Relaxed structures: amorphous SiO2/HfO2 with an oxide layer of 75% Ge and 25% Tc

Each slab has the added oxide between SiO2 below and HfO2 above. Learned potentials melted, quenched and relaxed it. DFT then relaxed only its middle, for up to 12 steps.

A slab (Ge6Hf24O115Si24Tc2), relaxed in r2SCAN:
171
Lattice="10.5 0 0 0 10.5 0 0 0 30" pbc="T T F"
O 4.05 3.231 5.261
O 6.595 4.036 5.333
O 1.349 4.02 5.513
O 7.47 6.649 5.524
O 6.12 1.372 5.67
O 3.249 5.728 5.743
O 5.039 7.69 5.679
Si 5.555 2.891 5.845
O 9.084 4.483 5.932
O 6.96 9.418 5.88
Si 2.902 4.169 5.993
Si 7.578 5.099 6.098
Si 6.583 7.89 6.16
O 8.576 0.774 6.352
Si 0.034 3.964 6.497
Si 3.808 7.034 6.508
Si 7.029 0.372 6.606
O 2.605 8.134 6.617
O 0.534 10.145 6.849
O 0.008 2.388 6.885
Si 9.966 0.881 7.162
O 5.448 2.96 7.452
Si 1.488 8.949 7.503
O 2.979 3.756 7.584
O 6.995 5.216 7.633
O 0.316 5.029 7.689
O 6.71 7.757 7.784
O 4.504 6.445 7.881
O 0.514 7.755 8.059
O 6.599 0.377 8.231
Si 4.164 3.02 8.409
Si 6.077 6.374 8.351
O 2.411 9.719 8.589
O 9.461 0.794 8.691
Si 0.559 6.25 8.7
O 3.743 1.508 8.817
O 1.302 1.652 8.99
Si 2.516 0.66 9.35
O 9.777 3.314 9.431
Si 10.325 1.818 9.589
O 4.904 3.679 9.742
Si 6.868 0.512 9.816
O 9.798 5.882 9.786
O 1.78 6.397 9.77
O 5.821 6.304 9.947
O 7.122 2.09 9.97
O 7.542 4.54 10.228
Si 6.374 3.423 10.447
Si 9.151 4.495 10.352
O 8.058 10.232 10.632
O 5.538 0.101 10.655
O 2.617 0.592 10.944
O 10.38 1.341 11.099
Si 2.072 7.038 11.256
O 2.378 8.625 11.329
Si 5.085 6.639 11.36
O 5.336 8.193 11.514
O 3.498 6.305 11.572
O 9.437 3.948 11.903
O 6.159 3.217 12.042
Si 5.479 9.693 12.006
Si 2.65 10.003 12.121
O 0.782 6.942 12.261
Si 8.312 10.149 12.254
Ge 9.815 2.312 12.425
O 9.408 8.98 12.545
O 5.842 5.925 12.601
O 4.122 10.049 12.816
O 6.836 9.817 12.882
O 8.635 1.117 12.961
Si 10.1 7.631 13.191
Ge 6.033 4.369 13.322
O 8.921 6.496 13.33
O 1.555 10.343 13.259
O 0.719 2.418 13.428
Si 1.254 1.105 14.243
O 4.739 3.757 14.271
O 7.352 4.428 14.468
O 0.11 7.913 14.703
Ge 8.652 5.55 14.781
O 5.756 1.035 14.93
O 2.656 1.569 14.908
O 2.337 4.821 14.946
O 9.991 4.463 15.165
O 0.089 0.78 15.291
Hf 3.36 3.258 15.496
O 5.87 8.495 15.662
Ge 0.958 4.86 16.003
O 3.454 7.319 16.107
O 8.529 6.551 16.207
Tc 6.172 1.59 16.436
O 7.856 1.948 16.443
Hf 9.977 7.898 16.602
Tc 4.988 7.547 16.716
O 8.642 9.397 16.723
O 5.042 2.874 16.839
O 1.532 3.372 16.905
Hf 9.646 0.548 16.968
O 5.772 6.005 17.046
O 1.023 6.297 16.984
O 0.653 9.632 17.394
O 5.879 0.306 17.57
O 0.162 1.591 18.429
O 4.981 8.263 18.354
Ge 0.958 3.177 18.698
O 10.375 4.6 18.656
O 10.172 7.513 18.668
O 8.336 0.663 18.788
O 2.691 0.511 18.859
O 7.749 4.424 18.932
Hf 6.803 6.041 18.986
O 7.622 7.921 18.982
O 2.313 8.075 19.003
Ge 1.5 9.71 18.952
O 2.376 4.325 19.099
Hf 1.209 6.204 19.186
Hf 6.931 9.764 19.151
O 4.974 2.625 19.833
O 5.105 5.923 19.963
O 0.149 9.766 20.149
O 5.305 9.87 20.283
Hf 3.917 0.98 20.387
Hf 9.512 1.143 20.376
O 0.178 2.873 20.428
Hf 3.924 4.184 20.411
Hf 9.161 4.383 20.377
Hf 9.26 7.888 20.393
Hf 3.871 7.988 20.376
O 10.479 6.177 20.744
O 7.929 6.201 20.819
O 2.74 6.284 20.804
O 8.185 2.611 20.919
O 8.097 9.665 20.857
O 2.764 2.577 20.995
O 2.832 9.599 20.962
O 3.959 0.907 22.534
O 9.208 0.908 22.527
O 3.957 4.403 22.535
O 9.206 4.405 22.53
O 3.954 7.901 22.529
O 9.204 7.903 22.523
O 1.429 0.906 22.728
O 6.676 0.903 22.725
O 1.427 4.404 22.729
O 6.676 4.402 22.727
O 1.423 7.904 22.718
O 6.674 7.903 22.717
Hf 2.543 2.656 23.019
Hf 7.792 2.653 23.012
Hf 2.54 6.156 23.012
Hf 7.79 6.154 23.006
Hf 2.54 9.653 23.01
Hf 7.79 9.653 23.005
Hf 5.205 0.901 24.119
Hf 10.454 0.903 24.115
Hf 5.204 4.402 24.12
Hf 10.451 4.404 24.118
Hf 5.203 7.901 24.113
Hf 10.451 7.903 24.11
O 1.097 2.654 24.542
O 3.906 2.656 24.498
O 6.349 2.65 24.539
O 9.155 2.656 24.49
O 1.096 6.157 24.536
O 3.905 6.157 24.49
O 6.348 6.154 24.534
O 9.153 6.159 24.486
O 6.35 9.649 24.535
O 1.098 9.651 24.535
O 3.906 9.652 24.485
O 9.155 9.655 24.48

A slab (Ge6Hf24O115Si24Tc2), relaxed in r2SCAN:
171
Lattice="10.5 0 0 0 10.5 0 0 0 30" pbc="T T F"
O 5.556 5.339 5.323
O 2.915 6.08 5.35
O 4.749 7.971 5.444
O 3.831 10.454 5.363
O 6.627 9.704 5.467
O 1.243 9.675 5.598
Si 4.431 6.442 5.829
O 7.293 3.114 5.875
O 9.223 9.119 5.865
Si 5.069 9.499 5.902
O 1.045 4.351 5.984
O 0.517 7.113 5.982
Si 2.395 0.167 6.161
O 1.891 1.73 6.216
Si 1.555 5.878 6.24
O 9.864 2.401 6.287
Si 6.113 4.17 6.322
Si 0.204 8.68 6.374
Si 7.862 9.688 6.543
Si 0.844 2.901 6.72
O 4.822 3.277 6.794
Si 8.362 2.306 6.853
O 8.015 0.734 7.032
O 4.457 6.346 7.443
O 5.171 9.845 7.502
O 2.683 10.059 7.648
O 6.718 4.893 7.661
O 1.917 5.953 7.821
O 7.599 8.615 7.758
O 0.293 8.938 7.981
O 8.348 3.036 8.324
O 0.941 3.118 8.334
Si 4.509 2.993 8.374
Si 3.371 5.82 8.506
Si 4.021 10.445 8.483
O 3.85 1.557 8.573
Si 7.117 3.914 8.904
O 3.652 4.265 8.923
O 5.908 2.869 9.159
Si 7.546 8.239 9.282
Si 10.431 8.583 9.522
O 9.045 7.744 9.646
O 6.448 7.135 9.673
O 3.457 6.809 9.754
O 4.36 9.742 9.866
Si 0.95 3.277 9.995
O 7.299 9.593 10.097
O 7.233 4.726 10.277
O 0.938 7.563 10.258
O 10.344 10.037 10.282
O 0.622 4.824 10.472
O 10.318 2.222 10.554
O 2.294 2.787 10.797
Si 6.507 6.05 10.883
Si 9.923 0.807 11.194
Si 0.81 6.272 11.267
Si 3.662 6.856 11.355
Si 4.452 9.838 11.483
O 8.363 0.798 11.645
O 5.023 5.954 11.559
Si 7.479 9.922 11.662
O 3.598 0.673 11.75
O 3.888 8.37 11.932
Si 3.274 2.253 11.986
O 2.288 6.239 11.992
O 7.494 6.54 12.001
O 4.64 3.16 12.095
O 5.94 10.03 12.156
O 10.098 6.617 12.308
O 8.463 8.856 12.426
O 0.228 0.597 12.664
Si 8.657 7.25 12.828
O 2.573 2.235 13.458
Ge 5.23 3.733 13.688
O 6.744 4.498 14.043
O 3.999 4.797 14.32
O 0.221 8.707 14.252
Tc 10.352 10.332 14.273
O 8.298 7.027 14.358
O 3.711 10.342 14.477
O 8.746 0.032 14.64
O 5.205 2.235 14.626
Ge 3.59 1.58 14.764
O 0.77 0.548 15.569
Hf 7.379 5.636 15.582
O 3.36 7.75 15.666
O 1.647 5.435 15.832
O 5.966 8.99 15.784
Ge 4.215 9.258 15.776
O 9.525 5.592 15.883
Hf 3.777 5.854 15.93
O 0.049 3.215 15.97
O 2.889 2.282 16.186
O 5.652 6.249 16.252
Tc 0.302 4.832 16.684
O 7.607 4.289 17.057
O 3.675 10.201 17.115
Hf 1.204 1.933 17.155
Ge 6.938 8.57 17.189
O 8.047 7.167 17.311
O 7.98 9.915 17.509
O 3.43 5.196 17.869
O 0.94 3.738 18.148
O 0.119 5.916 18.235
O 10.476 1.055 18.533
O 5.692 8.335 18.513
O 5.036 1.627 18.771
O 2.494 1.667 18.764
Ge 7.26 4.436 18.756
O 10.492 8.486 18.794
O 5.555 4.886 18.984
Ge 9.235 6.978 18.973
O 3.084 8.44 19.025
Hf 3.986 3.383 19.127
Hf 9.164 10.087 19.115
Hf 3.711 10.454 19.056
Hf 4.139 6.713 19.154
O 7.564 2.898 19.523
O 8.387 5.517 19.539
O 8.236 8.207 19.796
O 7.518 0.013 20.233
Hf 0.891 4.904 20.234
O 2.402 6.424 20.228
Hf 6.334 1.654 20.342
O 2.396 3.577 20.328
Hf 1.424 8.322 20.294
Hf 1.027 1.552 20.353
Hf 6.428 8.694 20.437
O 2.199 10.288 20.421
O 10.385 6.775 20.681
O 5.027 10.244 20.692
O 4.945 3.104 20.83
O 10.368 3.233 20.787
O 5.152 7.079 20.785
O 10.236 10.428 20.842
O 6.249 1.55 22.448
O 0.999 1.55 22.45
O 1 5.051 22.453
O 6.25 5.052 22.45
O 1.003 8.545 22.455
O 6.251 8.548 22.451
O 8.972 1.549 22.642
O 3.723 1.558 22.644
O 3.721 5.061 22.646
O 8.973 5.053 22.646
O 8.974 8.55 22.646
O 3.723 8.556 22.646
Hf 4.837 3.309 22.932
Hf 10.088 3.301 22.933
Hf 4.84 6.807 22.934
Hf 10.091 6.802 22.938
Hf 4.838 10.306 22.932
Hf 10.088 10.301 22.933
Hf 7.5 1.55 24.033
Hf 2.252 1.556 24.034
Hf 2.252 5.057 24.038
Hf 7.503 5.051 24.035
Hf 7.503 8.55 24.035
Hf 2.255 8.554 24.039
O 0.956 3.307 24.408
O 6.206 3.305 24.407
O 0.961 6.801 24.413
O 6.21 6.802 24.409
O 0.957 10.306 24.408
O 6.205 10.304 24.407
O 3.398 3.308 24.458
O 8.647 3.299 24.456
O 3.404 6.809 24.465
O 8.652 6.802 24.463
O 3.398 10.308 24.457
O 8.648 10.3 24.457

A slab (Ge6Hf24O115Si24Tc2), relaxed in r2SCAN:
171
Lattice="10.5 0 0 0 10.5 0 0 0 30" pbc="T T F"
O 7.792 6.409 5.4
O 9.318 0.576 5.514
O 5.131 6.697 5.508
O 0.735 9.336 5.538
O 4.4 3.028 5.59
O 6.5 4.325 5.553
O 9.634 3.344 5.684
O 7.236 1.981 5.839
O 1.735 3.892 5.775
O 2.828 7.731 5.797
O 10.344 5.91 5.891
Si 6.416 5.857 5.975
Si 8.843 1.992 6.174
Si 5.953 2.95 6.155
O 9.013 8.357 6.154
Si 9.833 9.723 6.25
Si 0.259 4.372 6.294
Si 9.035 6.769 6.356
Si 2.049 9.017 6.395
Si 3.193 3.701 6.503
O 2.794 10.474 6.503
Si 3.943 6.858 6.611
O 3.531 5.275 6.984
O 3.059 2.506 7.626
O 6.294 5.914 7.604
O 9.304 1.963 7.743
O 5.747 2.725 7.744
O 4.352 7.884 7.847
O 9.842 10.011 7.85
Si 2.815 0.906 7.855
O 0.318 4.396 7.922
O 8.743 6.346 7.928
O 1.593 8.544 7.878
O 1.346 0.961 8.546
Si 10.226 0.905 8.577
O 3.918 0.04 8.74
Si 7.461 5.685 8.706
O 7.516 4.09 9.023
O 1.88 6.229 9.044
Si 4.28 8.977 9.029
Si 6.491 2.83 9.161
Si 1.677 7.816 9.295
Si 0.958 4.934 9.362
O 5.858 9.162 9.408
O 6.922 1.282 9.452
O 6.875 6.515 9.945
O 0.193 7.954 9.965
O 3.052 8.415 9.995
O 9.831 1.018 10.143
Si 6.528 10.404 10.21
O 10.22 5.411 10.323
O 5.599 3.261 10.407
O 1.915 4.066 10.404
O 7.92 9.896 10.882
Si 10.065 6.861 11.039
O 5.463 0.096 11.435
Si 9.152 0.323 11.438
Si 6.987 6.615 11.553
O 8.583 6.896 11.693
Si 5.629 3.737 11.95
Si 2.466 4.061 11.96
O 6.402 5.187 12.117
O 4.038 3.717 12.214
O 6.189 7.858 12.248
O 10.19 9.827 12.153
O 0.496 7.224 12.3
O 8.576 1.422 12.495
O 1.575 3.058 12.844
O 2.415 5.514 12.762
Ge 5.795 9.494 12.758
O 6.34 2.659 12.925
Si 0.177 8.611 13.086
Si 7.362 1.57 13.597
O 1.581 9.062 13.75
O 6.82 0.01 13.768
O 4.38 9.397 13.78
O 2.761 1.105 14.074
O 9.591 8.209 14.198
O 0.066 1.795 14.357
Ge 2.991 5.449 14.411
O 4.754 5.57 14.484
Tc 1.659 2.243 14.638
O 7.596 2.052 15.132
O 2.41 3.943 15.173
O 7.296 6.818 15.334
Ge 1.945 8.48 15.33
Ge 4.509 10.207 15.338
O 2.485 6.822 15.372
Ge 5.951 5.827 15.715
O 4.946 1.278 15.84
Hf 9.022 7.708 15.987
O 5.661 9.112 16.112
O 2.962 9.741 16.101
O 1.603 1.595 16.383
O 0.659 8.716 16.466
O 6.183 4.316 16.596
Hf 6.438 2.187 16.784
O 8.573 9.334 16.878
O 9.274 6.036 17.137
O 5.239 6.523 17.239
O 1.466 5.355 17.461
Ge 5.367 8.294 17.577
Hf 1.257 0.045 17.687
O 7.152 0.898 18.236
O 4.873 2.709 18.249
O 10.101 1.077 18.302
O 3.872 8.645 18.383
O 7.38 3.362 18.48
O 0.199 3.581 18.568
Hf 8.921 4.771 18.561
O 6.814 8.514 18.576
Hf 5.563 4.695 18.727
Hf 8.623 10.027 18.704
O 0.155 9.265 18.843
O 3.319 4.415 18.954
Tc 1.595 4.881 19.044
O 2.267 1.005 19.182
O 7.351 5.749 19.321
O 10.338 5.825 19.642
Hf 3.809 2.173 19.908
O 2.063 6.448 19.94
O 5.02 6.37 19.888
Hf 7.014 2.027 20.102
Hf 10.385 2.162 20.094
Hf 0.257 7.776 20.163
Hf 3.646 7.838 20.181
Hf 6.838 7.433 20.26
O 8.714 0.879 20.407
O 5.286 1.042 20.368
O 8.749 8.442 20.44
O 1.659 3.474 20.543
O 8.928 3.486 20.547
O 5.495 3.65 20.555
O 1.9 8.82 20.707
O 5.355 8.754 20.738
O 0.098 2.349 22.287
O 3.595 2.35 22.286
O 7.096 2.351 22.288
O 0.098 7.601 22.278
O 3.598 7.602 22.278
O 7.099 7.601 22.28
O 0.098 4.876 22.476
O 3.595 4.876 22.474
O 7.096 4.878 22.476
O 0.097 10.128 22.476
O 3.602 10.129 22.475
O 7.101 10.13 22.473
Hf 1.846 3.759 22.768
Hf 5.345 3.762 22.766
Hf 8.846 3.761 22.767
Hf 1.85 9.013 22.759
Hf 5.351 9.013 22.759
Hf 8.848 9.012 22.762
Hf 0.098 1.096 23.87
Hf 3.6 1.096 23.869
Hf 7.099 1.097 23.87
Hf 0.099 6.348 23.864
Hf 3.597 6.349 23.862
Hf 7.098 6.349 23.864
O 1.845 2.389 24.244
O 5.343 2.393 24.242
O 8.849 2.392 24.242
O 1.846 7.641 24.231
O 5.348 7.644 24.233
O 8.85 7.642 24.236
O 1.848 5.199 24.293
O 5.345 5.203 24.288
O 8.847 5.201 24.291
O 1.85 10.447 24.289
O 5.353 10.45 24.291
O 8.846 10.448 24.294

A slab (Ge6Hf24O115Si24Tc2), relaxed in r2SCAN:
171
Lattice="10.5 0 0 0 10.5 0 0 0 30" pbc="T T F"
O 3.676 7.601 5.293
O 3.082 10.198 5.427
O 5.307 5.463 5.508
O 2.122 2.226 5.59
O 2.661 4.949 5.584
O 0.123 4.007 5.785
O 5.762 9.239 5.8
Si 3.829 6.07 5.89
O 0.396 0.261 6.018
O 7.866 4.524 6.042
O 7.292 7.121 6.033
Si 4.127 9.036 5.972
O 8.884 2.026 6.143
Si 1.704 3.715 6.146
O 8.358 9.813 6.097
Si 1.979 0.696 6.166
Si 6.698 5.622 6.389
Si 9.169 3.607 6.467
Si 7.172 8.71 6.466
Si 9.377 0.523 6.595
O 3.804 6.419 7.473
O 4.008 9.13 7.589
O 1.901 3.538 7.749
O 2.336 0.606 7.76
O 6.119 5.39 7.941
O 9.402 3.874 8.052
O 7.287 8.563 8.1
O 9.405 0.626 8.222
O 8.967 6.445 8.336
Si 3.455 10.267 8.584
Si 4.685 5.792 8.664
Si 9.754 5.168 8.957
O 0.86 5.498 9.009
Si 8.414 7.812 9.01
O 4.608 0.813 9.107
Si 2.026 4.337 9.151
O 3.596 4.784 9.341
O 9.596 8.839 9.328
O 5.048 7.027 9.63
Si 9.755 10.42 9.618
O 2.92 9.198 9.732
O 0.697 10.475 10.338
O 1.648 3.402 10.415
O 9.193 4.746 10.37
O 7.837 7.389 10.491
Ge 3.963 8.025 10.536
Si 4.886 1.584 10.59
O 8.823 0.699 10.662
O 6.404 1.229 10.91
O 4.782 3.127 11.184
O 3.711 1.009 11.541
O 4.785 9.178 11.544
Si 7.806 1.414 11.674
O 3.413 6.903 11.778
Si 9.068 4.346 11.912
Si 0.83 0.044 11.962
O 8.199 2.961 12.008
Si 1.331 3.136 11.999
Si 7.623 7.061 12.071
O 0.845 1.627 12.248
O 6.048 6.912 12.349
Si 3.722 10.121 12.337
O 2.154 9.719 12.425
O 0.083 4.085 12.471
O 8.355 5.663 12.547
Si 4.304 3.424 12.755
O 10.145 9.848 12.812
O 2.679 3.346 12.859
Si 4.582 6.534 12.886
O 7.787 0.512 13.016
O 8.117 8.301 12.99
O 4.635 4.953 13.116
Si 8.678 9.73 13.498
O 4.328 10.185 13.793
O 5.111 2.5 13.851
O 4.247 7.334 14.284
O 0.907 0.803 14.697
O 8.641 9.832 15.123
O 2.696 5.314 15.184
Hf 4.629 9.087 15.336
Ge 5.511 2.126 15.552
O 5.874 0.324 15.777
O 5.417 5.466 15.794
O 6.375 8.229 15.825
O 8.173 6.022 15.859
O 3.089 10.366 16.06
Tc 1.423 0.284 16.18
O 6.987 2.784 16.24
Tc 3.832 5.971 16.204
O 4.101 2.603 16.484
O 0.473 9.416 16.578
O 3.584 7.744 16.702
Hf 7.498 9.96 16.711
Ge 6.92 6.839 16.833
Ge 9.528 5.487 16.927
O 0.034 4.029 17.041
O 0.099 6.832 17.101
O 1.117 1.634 17.237
O 3.495 5.234 17.732
O 7.901 8.091 17.737
O 8.294 0.856 17.902
O 5.687 6.708 18.125
Hf 7.396 2.814 18.237
O 8.308 5.085 18.187
O 5.739 1.612 18.327
O 2.371 9.491 18.441
O 5.552 9.474 18.367
Ge 0.504 2.931 18.472
Hf 4.167 2.919 18.475
O 5.804 4.091 18.502
Hf 0.651 8.215 18.493
O 2.131 3.526 18.805
Hf 4.054 8.133 18.872
O 9.514 9.448 18.889
O 2.105 6.994 19.098
O 9.344 2.931 19.168
Ge 8.331 8.122 19.503
O 0.63 1.397 19.671
O 9.82 7.068 19.658
O 3.827 1.395 19.833
Hf 5.678 0.321 19.894
Hf 9.115 0.682 19.91
Hf 2.455 5.291 20.042
Hf 5.859 5.506 19.974
Hf 2.204 0.149 20.093
Hf 9.136 5.17 20.089
O 7.356 1.545 20.205
O 4.224 6.669 20.247
O 7.483 6.735 20.254
O 4.111 4.144 20.43
O 7.554 9.462 20.434
O 0.552 4.553 20.47
O 4.04 9.409 20.501
O 7.449 4.188 20.558
O 0.805 9.274 20.557
O 5.798 0.125 22.146
O 9.289 0.124 22.148
O 2.298 0.122 22.152
O 2.3 5.373 22.156
O 5.802 5.376 22.158
O 9.291 5.375 22.16
O 2.303 2.845 22.345
O 9.298 2.848 22.348
O 2.301 8.095 22.348
O 9.3 8.094 22.348
O 5.799 2.848 22.35
O 5.804 8.094 22.351
Hf 0.551 3.961 22.637
Hf 4.051 3.961 22.639
Hf 7.549 3.964 22.642
Hf 0.55 9.209 22.633
Hf 4.053 9.208 22.632
Hf 7.551 9.21 22.632
Hf 2.3 1.372 23.735
Hf 5.799 1.37 23.735
Hf 9.297 1.374 23.734
Hf 2.302 6.624 23.74
Hf 5.803 6.623 23.744
Hf 9.3 6.625 23.744
O 0.543 0.077 24.105
O 4.053 0.074 24.105
O 7.546 0.077 24.106
O 0.552 5.327 24.112
O 4.051 5.327 24.114
O 7.548 5.327 24.122
O 0.551 2.518 24.157
O 4.048 2.517 24.164
O 7.549 2.519 24.164
O 0.551 7.77 24.162
O 4.052 7.769 24.162
O 7.553 7.772 24.166

A slab (Ge6Hf24O115Si24Tc2), relaxed in r2SCAN:
171
Lattice="10.5 0 0 0 10.5 0 0 0 30" pbc="T T F"
O 2.317 4.683 5.209
O 4.77 3.497 5.402
O 10.159 4.002 5.371
O 4.715 6.122 5.479
O 7.372 3.883 5.761
Si 3.841 4.795 5.801
O 1.594 2.268 5.983
Si 1.159 3.825 5.997
O 6.919 7.622 6.013
O 6.469 1.469 6.234
Si 6.066 3.047 6.285
Si 8.874 3.632 6.323
O 2.811 0.039 6.355
O 8.157 9.908 6.356
Si 5.41 7.195 6.489
O 8.982 2.022 6.616
O 4.389 8.449 6.557
O 9.612 7.793 6.77
Si 7.846 0.887 6.912
Si 8.081 8.376 6.897
Si 2.26 1.358 7.131
Si 3.17 9.232 7.248
O 3.602 4.779 7.4
O 1.856 8.238 7.415
O 1.033 4.197 7.584
O 8.996 4.578 7.645
O 3.384 2.216 7.944
O 5.712 3.369 7.857
Si 0.318 7.854 7.89
O 5.585 6.609 8.004
O 1.217 0.791 8.234
Si 4.162 3.597 8.343
O 7.768 0.681 8.497
Si 10.361 4.846 8.498
O 7.567 8.204 8.456
O 3.718 9.927 8.625
O 0.245 6.421 8.664
O 10.392 9.069 8.867
Si 6.751 6.94 9.144
O 7.671 5.637 9.442
Si 0.465 10.489 9.411
O 7.968 2.961 9.725
O 3.883 3.966 9.844
Si 8.233 1.372 9.884
O 10.066 4.361 9.979
O 9.782 0.884 10.079
Si 8.445 4.423 10.188
Si 3.213 9.774 10.2
O 1.645 10.14 10.456
O 6.205 7.322 10.638
O 3.382 8.221 10.689
O 4.012 0.389 11.062
O 7.356 1.027 11.201
Si 4.091 4.245 11.4
O 5.684 4.443 11.593
O 3.304 5.631 11.734
O 8.31 4.681 11.761
Si 3.301 7.256 12.011
O 3.693 2.879 12.186
Si 4.011 1.284 12.418
Ge 6.282 7.274 12.408
Si 6.959 4.436 12.59
Si 7.033 1.382 12.76
O 1.991 7.667 12.842
O 4.638 7.559 12.891
O 7.264 8.597 12.887
O 5.481 1.044 13.051
O 10.075 8.701 13.126
O 7.13 2.962 13.22
O 2.89 0.758 13.44
O 6.765 5.844 13.414
O 8.13 0.555 13.619
Ge 8.572 9.355 13.752
Si 0.907 8.177 13.933
O 0.462 1.393 14.321
Si 1.823 0.554 14.623
O 0.305 4.041 14.685
O 1.489 9.478 14.736
O 0.652 6.936 14.944
O 4.743 9.426 15.163
O 8.653 9.095 15.44
Ge 10.249 2.54 15.461
Ge 10.484 5.486 15.648
O 8.578 3.092 15.68
O 8.8 5.971 15.809
O 5.25 6.711 15.805
O 2.486 1.129 16.039
O 3.213 3.805 16.108
O 4.997 1.809 16.212
O 2.852 7.857 16.266
Tc 4.47 8.25 16.32
Hf 7.092 6.175 16.603
O 10.411 1.597 16.922
Tc 3.59 2.402 16.919
O 6.471 4.231 16.921
O 7.377 1.017 16.998
Ge 7.518 2.742 17.016
O 0.525 4.832 17.157
O 6.842 8.154 17.162
Hf 8.194 9.758 17.231
O 4.587 9.051 17.912
O 10.007 9.604 18.071
O 2.362 2.147 18.421
O 4.531 3.049 18.446
Hf 0.61 0.971 18.679
O 7.283 6.155 18.688
O 7.64 3.081 18.771
O 4.834 6.231 18.854
O 1.928 6.51 18.946
O 1.898 9.808 18.878
O 9.901 6.549 18.952
Hf 5.918 4.49 19.188
Hf 0.549 4.843 19.158
Hf 5.98 7.99 19.183
O 7.413 9.564 19.184
O 10.473 2.855 19.286
Hf 0.589 8.191 19.257
O 9.671 0.745 20.172
O 4.385 0.977 20.314
Hf 3.313 2.628 20.316
Hf 3.326 6.28 20.335
Hf 8.762 2.721 20.431
Hf 8.493 6.373 20.417
O 4.338 8.204 20.391
Hf 3.196 9.917 20.424
O 9.466 8.451 20.543
O 4.421 4.42 20.56
O 9.599 4.678 20.637
Ge 8.432 10.024 20.605
O 1.933 4.535 20.683
O 1.852 1.12 20.819
O 7.105 4.589 20.824
O 7.403 1.052 20.943
O 6.957 7.732 20.895
O 1.795 8.123 20.897
O 3.036 2.809 22.492
O 8.287 2.806 22.495
O 3.032 6.316 22.49
O 8.284 6.305 22.494
O 3.038 9.807 22.488
O 8.289 9.8 22.496
O 0.511 2.809 22.684
O 5.763 2.807 22.689
O 0.507 6.309 22.684
O 5.759 6.307 22.686
O 0.512 9.808 22.683
O 5.764 9.807 22.689
Hf 1.629 1.058 22.973
Hf 6.879 1.056 22.982
Hf 1.625 4.561 22.975
Hf 6.875 4.559 22.98
Hf 1.628 8.059 22.972
Hf 6.877 8.057 22.979
Hf 4.291 2.806 24.076
Hf 9.543 2.806 24.077
Hf 4.288 6.308 24.075
Hf 9.541 6.307 24.076
Hf 4.291 9.806 24.074
Hf 9.546 9.804 24.075
O 3 1.06 24.445
O 2.996 4.563 24.445
O 8.25 4.559 24.45
O 2.999 8.063 24.446
O 0.192 1.056 24.497
O 5.44 1.056 24.502
O 8.252 1.059 24.451
O 0.19 4.558 24.499
O 5.437 4.558 24.502
O 0.192 8.057 24.499
O 5.439 8.055 24.502
O 8.25 8.056 24.452
